Relaxed crystal structures

Co3Se4 (C2/m), no spin, relaxed in r2SCAN+rVV10:
{"group": "I2/m", "cell": {"a": 6.069, "b": 3.484, "c": 10.475, "beta": 92.17}, "sites": [["Co", "2a", 0, 0, 0], ["Co", "4i", 0.9809, 0, 0.2647], ["Se", "4i", 0.3426, 0, 0.3671], ["Se", "4i", 0.3283, 0, 0.8774]]}

Co3Se4 (C2/m), relaxed in rev-vdW-DF2:
{"group": "I2/m", "cell": {"a": 6.105, "b": 3.537, "c": 10.315, "beta": 92.38}, "sites": [["Co", "2a", 0, 0, 0], ["Co", "4i", 0.98, 0, 0.2639], ["Se", "4i", 0.3426, 0, 0.3664], ["Se", "4i", 0.3328, 0, 0.8796]]}

Cr3Se4 (C2/m), relaxed in r2SCAN+rVV10:
{"group": "C2/m", "cell": {"a": 13.284, "b": 3.653, "c": 6.381, "beta": 117.09}, "sites": [["Cr", "2a", 0, 0, 0], ["Cr", "4i", 0.2616, 0, 0.2802], ["Se", "4i", 0.1228, 0, 0.4515], ["Se", "4i", 0.3659, 0, 0.0227]]}
